Relaxed point defects in SnCaTe2 (P4/mmm)

Each is one defect in a periodic cell, named by the atoms that it adds and removes. Nearby atoms may have rearranged, and its site needn't be the most stable one. Unless it was free, the lattice is the bulk crystal's, which may come from another functional.

Te in place of one Ca atom (Ca11Sn12Te25, charge -3, atomic moments summing to 0.6 μB), relaxed in r2SCAN+rVV10:
48
Lattice="-4.4884 -8.9769 -6.3612 4.4884 -8.9769 6.3612 -8.9769 4.4884 6.3612" pbc="T T T"
Te -3.557 -6.67 -3.735
Ca -6.564 -6.749 -3.197
Te -4.618 -9.531 -2.961
Sn -4.415 -13.485 -0.029
Te -2.188 -11.265 0.037
Sn -4.336 -9.02 0
Sn -0.02 -8.958 -0.006
Sn -8.906 -8.945 0.041
Te -6.667 -6.764 -0.018
Te -11.167 -6.704 0.023
Te -2.225 -6.718 -0.031
Sn -4.381 -4.445 0.027
Te -6.721 -2.203 0.047
Te -2.192 -2.197 0.01
Sn -8.844 -4.526 0.06
Sn -13.156 -4.212 0.37
Ca -6.68 -11.248 2.915
Te -4.431 -13.521 3.086
Te -8.947 -9.043 3.129
Te -0.019 -8.908 3.149
Ca -2.267 -6.712 3.139
Te 0.002 -4.552 3.147
Te -9.013 -4.483 3.139
Ca -2.426 -2.411 3.113
Te -4.48 0.008 3.125
Ca -2.444 -11.039 3.195
Te -4.564 -8.874 3.189
Ca -11.137 -6.817 3.212
Ca -6.827 -6.72 3.182
Ca -6.817 -2.222 3.189
Te -8.975 0.042 3.206
Te -4.586 -4.546 3.252
Te -0.166 -12.894 3.446
Te -6.403 -11.265 5.88
Te -2.262 -2.288 6.244
Te 2.25 -6.719 6.316
Te -6.729 -2.228 6.35
Sn -8.948 0.003 6.34
Sn 0.074 -8.961 6.39
Te -6.73 -6.744 6.403
Te -2.222 -6.715 6.353
Sn -4.474 -4.516 6.447
Sn -4.456 -8.961 6.479
Sn -8.625 -9.311 6.702
Ca -2.241 -6.725 9.55
Ca -6.726 -2.257 9.513
Ca -6.662 -6.659 9.572
Te -4.457 -4.453 9.567

Ca in place of one Te atom (Ca13Sn12Te23, charge +2), relaxed in r2SCAN+rVV10:
48
Lattice="-4.4884 -8.9769 -6.3612 4.4884 -8.9769 6.3612 -8.9769 4.4884 6.3612" pbc="T T T"
Te -4.332 -8.836 -3.311
Ca -6.741 -6.721 -3.166
Ca -1.945 -6.745 -2.724
Te -6.702 -11.16 -0.068
Te -2.265 -11.126 -0.055
Te -2.241 -2.291 -0.057
Sn -4.582 -8.809 0.031
Te -6.725 -6.752 -0.007
Te -11.105 -6.709 -0.039
Sn -4.524 -4.644 0.009
Sn -9.374 -3.905 0.037
Te -6.775 -2.368 -0.025
Te -2.201 -6.683 0.22
Ca -6.637 -11.224 3.035
Te 0.154 -13.591 3.1
Te -8.912 -8.986 3.148
Ca -11.169 -6.707 3.115
Te -8.892 -4.507 3.132
Ca -2.136 -2.21 3.131
Te -4.451 -13.437 3.226
Ca -2.167 -11.27 3.164
Te -4.435 -9.017 3.154
Te 0.055 -9.014 3.188
Ca -6.638 -6.744 3.158
Te -4.408 -4.474 3.152
Te 0.069 -4.467 3.188
Ca -6.66 -2.261 3.163
Te -8.883 0.002 3.156
Te -4.418 -0.022 3.155
Ca -2.183 -6.746 3.311
Sn -9.153 -8.458 6.098
Sn -9.011 4.003 6.108
Sn -4.459 -0.02 6.245
Sn -0.009 -8.966 6.32
Te 2.208 -6.761 6.341
Te -6.718 -6.732 6.324
Sn -4.426 -4.487 6.269
Sn -4.649 -9.357 6.399
Te -2.245 -6.721 6.397
Sn -8.904 -4.454 6.369
Sn -0.022 -4.539 6.397
Te -6.673 -2.265 6.355
Sn -8.85 -0.037 6.424
Ca -8.173 -11.169 7.041
Ca -6.675 -6.767 9.479
Ca -2.157 -6.734 9.52
Te -4.425 -4.492 9.483
Ca -6.707 -2.253 9.535

Ca in place of one Te atom (Ca13Sn12Te23, charge +4), relaxed in r2SCAN+rVV10:
48
Lattice="-4.4884 -8.9769 -6.3612 4.4884 -8.9769 6.3612 -8.9769 4.4884 6.3612" pbc="T T T"
Te -4.383 -8.819 -3.197
Ca -6.857 -6.696 -3.155
Ca -1.971 -6.721 -2.665
Te -6.719 -11.157 -0.102
Te -2.204 -2.327 -0.066
Sn -4.46 -13.413 -0.006
Te -2.282 -11.158 -0.037
Sn -4.515 -8.845 0.041
Te -6.805 -6.693 -0.001
Sn -4.515 -4.595 -0.011
Sn -8.846 -4.519 0.022
Te -6.705 -2.307 -0.02
Te -2.263 -6.756 0.258
Ca 0.479 -15.679 0.9
Ca -6.718 -11.195 2.974
Te -8.965 -8.939 3.121
Ca -11.233 -6.686 3.12
Ca -2.166 -2.209 3.11
Te -4.454 -0.028 3.145
Te 0.1 -13.578 3.176
Te -4.52 -13.407 3.187
Ca -2.196 -11.253 3.187
Te -4.482 -9.016 3.165
Te 0.037 -9.011 3.19
Ca -6.675 -6.715 3.186
Ca 2.237 -6.731 3.173
Te -8.938 -4.504 3.169
Te -4.428 -4.472 3.174
Te 0.035 -4.467 3.177
Ca -6.694 -2.265 3.159
Te -8.914 0.011 3.162
Ca -2.209 -6.753 3.325
Sn -9.079 -8.477 5.997
Sn -8.987 4.01 6.011
Sn -4.436 -4.453 6.206
Sn -4.489 -0.086 6.176
Sn 0.039 -9.021 6.297
Te -6.735 -6.681 6.329
Te 2.088 -6.69 6.335
Te -6.704 2.185 6.325
Sn -4.391 -8.985 6.393
Te -2.295 -6.821 6.41
Sn -8.887 -4.442 6.417
Te -6.694 -2.274 6.354
Sn -8.877 -0.061 6.423
Ca -6.71 -6.765 9.482
Ca -2.205 -6.745 9.535
Te -4.457 -4.493 9.484

Ca in place of one Te atom (Ca13Sn12Te23, charge -2), loosely relaxed in r2SCAN+rVV10:
48
Lattice="-4.4884 -8.9769 -6.3612 4.4884 -8.9769 6.3612 -8.9769 4.4884 6.3612" pbc="T T T"
Ca -2.294 -11.276 -3.167
Te -4.502 -9.085 -3.219
Ca -6.72 -6.901 -3.242
Ca -2.34 -6.801 -3.182
Sn -4.558 -9.08 -0.161
Te -6.762 -6.817 -0.144
Te -2.26 -11.336 0.037
Te -2.255 -2.315 -0.004
Sn -0.125 -9.029 0.061
Te -2.308 -6.747 0.057
Sn -4.372 -4.575 0.131
Sn -0.036 -4.552 0.146
Sn -9.332 -4.49 0.082
Te -6.755 -2.341 0.07
Sn -0.256 -13.893 0.395
Ca -6.799 -6.506 2.843
Ca -6.713 -11.55 3.025
Te -9.01 -9.022 3.001
Te -4.553 -8.987 3.104
Ca -2.214 -2.289 3.132
Te -4.534 -0.102 3.126
Te -4.446 -13.621 3.165
Ca 2.207 -11.266 3.229
Ca -2.34 -11.248 3.195
Te -0.062 -9.035 3.201
Ca -2.296 -6.798 3.25
Ca 2.258 -6.836 3.21
Te -0.01 -4.597 3.207
Te -4.487 -4.512 3.174
Te -0.097 -13.507 3.275
Te -9.061 -4.502 3.267
Ca -6.764 -2.308 3.261
Te -9.012 -0.086 3.312
Ca -6.841 -8.934 5.015
Te -2.17 -2.343 6.288
Sn -4.535 -0.025 6.303
Sn -6.908 -11.52 6.412
Sn -0.109 -9.097 6.398
Te 2.222 -6.979 6.359
Te -2.259 -6.842 6.419
Sn 0.005 -4.703 6.429
Te -6.75 -2.298 6.415
Te -6.73 2.094 6.383
Te -6.796 -6.44 6.468
Sn -4.443 -4.53 6.534
Sn -4.528 -9.517 6.772
Ca -2.268 -6.815 9.592
Te -4.517 -4.601 9.56

Ca in place of one Te atom (Ca13Sn12Te23, charge -4), loosely relaxed in r2SCAN+rVV10:
48
Lattice="-4.4884 -8.9769 -6.3612 4.4884 -8.9769 6.3612 -8.9769 4.4884 6.3612" pbc="T T T"
Ca -2.244 -11.25 -3.168
Te -4.509 -9.025 -3.147
Ca -6.758 -6.845 -3.129
Sn -4.576 -8.892 -0.098
Te -2.35 -11.084 0.005
Sn -8.977 -8.877 0.003
Te -11.175 -6.789 0.038
Te -2.207 -6.766 0.003
Te -6.847 -6.624 -0.016
Te -6.605 -2.5 0.049
Te -2.159 -2.335 -0.039
Sn -4.274 -4.632 0.095
Sn -0.521 -13.858 0.336
Ca -6.719 -11.55 2.896
Ca -11.244 -2.325 3.035
Te -4.451 -13.581 3.094
Ca -6.761 -6.7 3.073
Ca -2.2 -2.292 3.103
Ca -2.306 -11.287 3.164
Ca 2.239 -11.313 3.173
Te -8.929 -9.087 3.182
Te -0.015 -9.077 3.233
Ca -2.243 -6.833 3.211
Ca 2.273 -6.844 3.239
Te -4.445 -4.565 3.161
Te 0.036 -4.577 3.158
Ca -6.726 -2.357 3.249
Te -4.521 -0.115 3.191
Te -0.031 -13.541 3.278
Te -4.561 -9.039 3.268
Te -8.99 -4.527 3.257
Te -8.956 -0.11 3.285
Ca -6.793 -9.497 5.512
Te -2.218 -2.222 6.232
Sn -8.197 -12.307 6.326
Sn -5.415 -12.276 6.289
Sn -9.008 -4.57 6.276
Sn 0.027 -9.325 6.351
Te 1.972 -6.898 6.419
Te -2.178 -6.762 6.391
Te -6.737 -6.636 6.388
Sn -4.374 -4.588 6.45
Sn -0.01 -4.596 6.432
Te -6.661 -2.314 6.413
Sn -8.719 -0.018 6.474
Sn -4.059 -9.389 6.674
Te -4.511 -4.624 9.491
Ca -2.221 -6.811 9.602

Ca in place of one Te atom (Ca13Sn12Te23, charge +3, atomic moments summing to 0.4 μB), relaxed in r2SCAN+rVV10:
48
Lattice="-4.4884 -8.9769 -6.3612 4.4884 -8.9769 6.3612 -8.9769 4.4884 6.3612" pbc="T T T"
Te -4.345 -8.827 -3.253
Ca -6.772 -6.714 -3.157
Ca -1.933 -6.749 -2.717
Te -6.71 -11.18 -0.068
Te -2.202 -2.32 -0.056
Sn -4.462 -13.453 -0.002
Te -2.296 -11.132 -0.047
Sn -4.633 -8.768 -0.007
Te -11.136 -6.774 -0.039
Te -6.827 -6.643 0.002
Sn -4.54 -4.608 -0.019
Sn -9.21 -4.152 0.034
Te -6.724 -2.318 -0.023
Te -2.251 -6.727 0.221
Ca -6.648 -11.223 3.033
Te 0.148 -13.587 3.133
Te -8.922 -8.971 3.15
Te -4.44 -9.013 3.15
Ca -11.185 -6.699 3.121
Ca -2.135 -2.217 3.129
Te -4.455 -13.434 3.186
Ca -2.168 -11.261 3.174
Te 0.06 -9.013 3.196
Ca -6.64 -6.737 3.175
Te -8.89 -4.518 3.17
Te -4.399 -4.481 3.164
Te 0.068 -4.475 3.179
Ca -6.653 -2.273 3.16
Te -8.874 0.003 3.168
Te -4.416 -0.031 3.157
Ca -2.181 -6.754 3.304
Sn -8.974 3.991 6.045
Sn -9.157 -8.47 6.062
Sn -4.454 -4.478 6.22
Sn -4.452 -0.059 6.215
Sn 0.029 -8.995 6.317
Te -6.737 -6.711 6.332
Te 2.174 -6.721 6.34
Sn -4.43 -9.069 6.38
Te -2.279 -6.811 6.4
Sn -8.901 -4.436 6.407
Te -6.674 -2.273 6.354
Sn -8.886 -0.061 6.412
Ca -8.3 -11.19 7.134
Ca -6.674 -6.771 9.486
Ca -2.153 -6.747 9.527
Te -4.42 -4.506 9.482
Ca -6.7 -2.255 9.536

Ca in place of one Te atom (Ca13Sn12Te23, charge +1, atomic moments summing to 0.4 μB), relaxed in r2SCAN+rVV10:
48
Lattice="-4.4884 -8.9769 -6.3612 4.4884 -8.9769 6.3612 -8.9769 4.4884 6.3612" pbc="T T T"
Te -4.327 -8.83 -3.296
Ca -6.739 -6.719 -3.167
Ca -1.956 -6.733 -2.692
Te -6.665 -11.207 -0.057
Te -2.214 -2.263 -0.055
Te -2.278 -11.136 -0.049
Sn -4.593 -8.787 0.024
Te -11.065 -6.821 -0.043
Te -6.718 -6.747 -0.013
Sn -4.521 -4.514 0.016
Sn -9.596 -3.869 -0.007
Te -6.821 -2.368 -0.021
Te -2.243 -6.667 0.234
Te 0.144 -13.564 3.122
Ca -6.655 -11.226 3.077
Te -8.913 -8.974 3.145
Ca -11.175 -6.706 3.119
Ca -6.644 -6.724 3.143
Te -8.916 -4.492 3.112
Ca -2.127 -2.208 3.123
Ca -2.184 -11.262 3.181
Te -4.45 -9.01 3.174
Te 0.046 -9.015 3.184
Te -4.41 -4.464 3.159
Te 0.07 -4.477 3.199
Ca -6.669 -2.257 3.16
Te -8.893 0.004 3.162
Te -4.411 -0.028 3.16
Te -4.47 -13.44 3.252
Ca -2.191 -6.749 3.319
Sn -9.149 -8.452 6.093
Sn -8.801 4.054 6.065
Sn -4.368 -0.064 6.235
Sn 0.001 -9.074 6.304
Te 2.253 -6.794 6.343
Te -6.713 -6.688 6.316
Sn -4.399 -4.515 6.263
Sn -8.919 -4.435 6.341
Sn -4.747 -9.364 6.372
Te -2.243 -6.755 6.396
Sn -0.02 -4.595 6.394
Te -6.667 -2.271 6.357
Sn -8.835 -0.048 6.405
Ca -8.138 -11.112 7.075
Te -4.417 -4.503 9.45
Ca -6.669 -6.754 9.493
Ca -2.159 -6.752 9.512
Ca -6.699 -2.26 9.545

Ca in place of one Te atom (Ca13Sn12Te23, charge -1, atomic moments summing to 0.5 μB), relaxed in r2SCAN+rVV10:
48
Lattice="-4.4884 -8.9769 -6.3612 4.4884 -8.9769 6.3612 -8.9769 4.4884 6.3612" pbc="T T T"
Te -4.485 -9.064 -3.273
Ca -2.292 -11.275 -3.17
Ca -6.729 -6.906 -3.247
Ca -2.326 -6.788 -3.162
Sn -4.574 -9.062 -0.193
Te -6.747 -6.854 -0.134
Te -2.294 -11.342 0.038
Te -2.333 -6.768 0.047
Te -2.266 -2.336 -0.007
Sn -0.117 -9.011 0.064
Sn -9.215 -4.576 0.074
Sn -4.379 -4.571 0.142
Te -6.786 -2.354 0.078
Sn -0.016 -4.546 0.194
Sn -0.312 -13.783 0.368
Ca -6.801 -6.53 2.865
Ca -6.738 -11.563 2.99
Te -9.008 -9.022 3.019
Te -4.578 -9.009 3.067
Ca -2.22 -2.283 3.124
Te -4.537 -0.105 3.131
Te -4.447 -13.623 3.164
Ca 2.187 -11.267 3.223
Ca -2.351 -11.247 3.205
Te -0.073 -9.035 3.206
Ca -2.314 -6.813 3.24
Ca 2.251 -6.835 3.205
Te -0.023 -4.594 3.221
Te -4.492 -4.52 3.171
Te -0.109 -13.508 3.262
Te -9.052 -4.505 3.263
Ca -6.759 -2.319 3.262
Te -9 -0.073 3.332
Ca -6.814 -8.989 5.044
Te 2.206 -6.93 6.349
Te -2.208 -2.362 6.27
Sn -4.54 -0.023 6.313
Sn -6.848 -11.574 6.393
Sn -0.052 -9.126 6.409
Te -2.291 -6.876 6.423
Sn 0.013 -4.666 6.437
Te -6.766 -2.3 6.414
Te -6.736 2.105 6.388
Te -6.837 -6.475 6.456
Sn -4.463 -4.524 6.533
Sn -4.37 -9.322 6.819
Ca -2.263 -6.806 9.605
Te -4.531 -4.609 9.559

Ca in place of one Te atom (Ca13Sn12Te23, charge -3, atomic moments summing to 0.5 μB), relaxed in r2SCAN+rVV10:
48
Lattice="-4.4884 -8.9769 -6.3612 4.4884 -8.9769 6.3612 -8.9769 4.4884 6.3612" pbc="T T T"
Te -4.449 -9.046 -3.153
Ca -6.668 -6.835 -3.211
Te -6.567 -11.326 -0.082
Te -2.366 -10.974 -0.006
Sn -8.892 -8.951 -0.049
Sn -4.659 -8.771 -0.016
Te -11.104 -6.854 0.011
Te -2.238 -6.721 0.004
Te -6.794 -6.643 -0.034
Te -6.745 -2.414 0.028
Te -2.166 -2.308 -0.002
Sn -4.323 -4.528 0.099
Sn -0.956 -13.459 0.531
Ca -6.591 -11.549 3.002
Te -4.393 -13.65 3.076
Te -8.923 -9.096 3.089
Ca -6.729 -6.7 3.095
Te 0.067 -4.593 3.135
Ca -11.145 -2.365 3.053
Ca -2.156 -2.315 3.129
Ca -2.288 -11.312 3.187
Te -0.007 -9.083 3.224
Te -4.579 -9.014 3.246
Ca -11.164 -6.793 3.167
Ca -2.228 -6.831 3.191
Te -4.424 -4.545 3.217
Ca -6.709 -2.34 3.202
Te -8.927 -0.083 3.244
Te -4.447 -0.118 3.154
Te -8.938 -4.56 3.287
Te 0.086 -13.539 3.358
Ca -7.23 -9.469 5.61
Sn -5.731 -12.006 6.315
Sn -0.025 -9.225 6.325
Te 2.346 -7.156 6.313
Sn -8.947 -4.514 6.272
Sn -8.377 -13.016 6.371
Te -2.166 -6.764 6.372
Te -6.726 -6.62 6.418
Sn 0.074 -4.671 6.446
Sn -4.367 -4.544 6.406
Te -6.646 -2.311 6.376
Sn -8.779 -0.022 6.451
Sn -4.287 -9.281 6.592
Te -4.44 -4.615 9.508
Ca -6.683 -2.369 9.528
Ca -6.695 -6.802 9.572
Ca -2.172 -6.841 9.575

Te in place of one Sn atom (Ca24Sn23Te49, charge +2), relaxed in r2SCAN+rVV10:
96
Lattice="0 8.9769 -12.7224 8.9769 13.4653 0 8.9769 -13.4653 0" pbc="T T T"
Te 8.976 -4.49 -12.717
Sn 8.985 -0.007 -12.72
Sn 8.987 4.514 -12.678
Te 2.239 6.647 -12.719
Sn 4.511 8.974 -12.721
Sn 8.977 8.977 -12.718
Sn 13.443 8.98 -12.719
Te 2.16 11.148 -12.715
Te 6.719 11.196 -12.718
Te 11.235 11.225 -12.713
Sn 4.526 13.475 -12.713
Sn 13.411 13.481 -12.709
Te 6.685 15.637 -12.712
Te 11.218 15.692 -12.719
Sn 8.97 17.961 -12.719
Te 8.977 -4.482 -9.621
Te 4.503 4.485 -9.55
Te 8.979 4.494 -9.566
Ca 6.727 -2.221 -9.53
Ca 11.228 -2.235 -9.512
Te 8.987 0.006 -9.548
Ca 6.733 2.235 -9.528
Ca 11.233 2.245 -9.535
Te 13.465 4.494 -9.549
Ca 2.248 6.711 -9.525
Ca 6.726 6.743 -9.531
Ca 11.228 6.745 -9.529
Ca 15.71 6.723 -9.519
Te 4.479 8.971 -9.543
Te 8.976 8.978 -9.544
Te 13.475 8.981 -9.544
Ca 6.721 11.212 -9.523
Ca 11.229 11.213 -9.516
Te 4.489 13.462 -9.547
Te 8.979 13.46 -9.467
Te 13.455 13.47 -9.549
Ca 6.722 15.709 -9.519
Ca 11.224 15.721 -9.52
Te 8.969 17.945 -9.544
Te 6.731 -2.247 -6.367
Te 11.221 -2.245 -6.355
Sn 4.478 0.003 -6.351
Sn 8.979 -0.004 -6.354
Sn 13.471 0.007 -6.355
Te 2.244 2.245 -6.354
Te 6.736 2.246 -6.357
Te 11.219 2.241 -6.359
Te 15.712 2.243 -6.351
Sn 0 4.488 -6.358
Sn 4.509 4.493 -6.36
Sn 8.978 4.487 -6.358
Sn 13.446 4.481 -6.358
Te 2.244 6.732 -6.366
Te 6.735 6.731 -6.359
Te 11.22 6.726 -6.358
Te 15.709 6.731 -6.363
Sn 4.485 8.968 -6.361
Sn 8.976 8.979 -6.36
Sn 13.475 8.974 -6.366
Te 6.734 11.219 -6.362
Te 11.223 11.221 -6.351
Sn 8.985 13.468 -6.392
Sn 8.97 -4.492 -6.323
Te 8.976 -4.482 -3.251
Te 8.985 -8.969 -3.176
Ca 6.731 -6.742 -3.198
Ca 11.233 -6.73 -3.199
Te 4.5 -4.494 -3.169
Te 13.468 -4.483 -3.173
Ca 6.725 -2.235 -3.203
Ca 11.233 -2.233 -3.193
Te 4.477 -0.004 -3.176
Te 8.978 0 -3.173
Te 13.474 0.009 -3.174
Ca 6.727 2.233 -3.187
Ca 11.227 2.236 -3.188
Ca 2.244 2.255 -3.197
Ca 15.706 2.267 -3.194
Te 4.49 4.482 -3.17
Te 8.975 4.484 -3.152
Te 13.453 4.493 -3.17
Ca 6.721 6.732 -3.183
Ca 11.222 6.742 -3.19
Te 8.968 8.972 -3.171
Ca 6.726 11.214 -3.205
Ca 11.228 11.198 -3.189
Te 8.978 13.46 -3.092
Te 6.736 -6.714 0
Te 11.27 -6.66 -0.005
Sn 4.543 -4.503 -0.007
Sn 13.428 -4.498 -0.004
Te 6.719 -2.248 -0.007
Te 11.236 -2.221 0.001
Te 15.793 -2.172 -0.006
Te 15.714 2.33 -0.002
Sn 8.966 4.464 -0.037
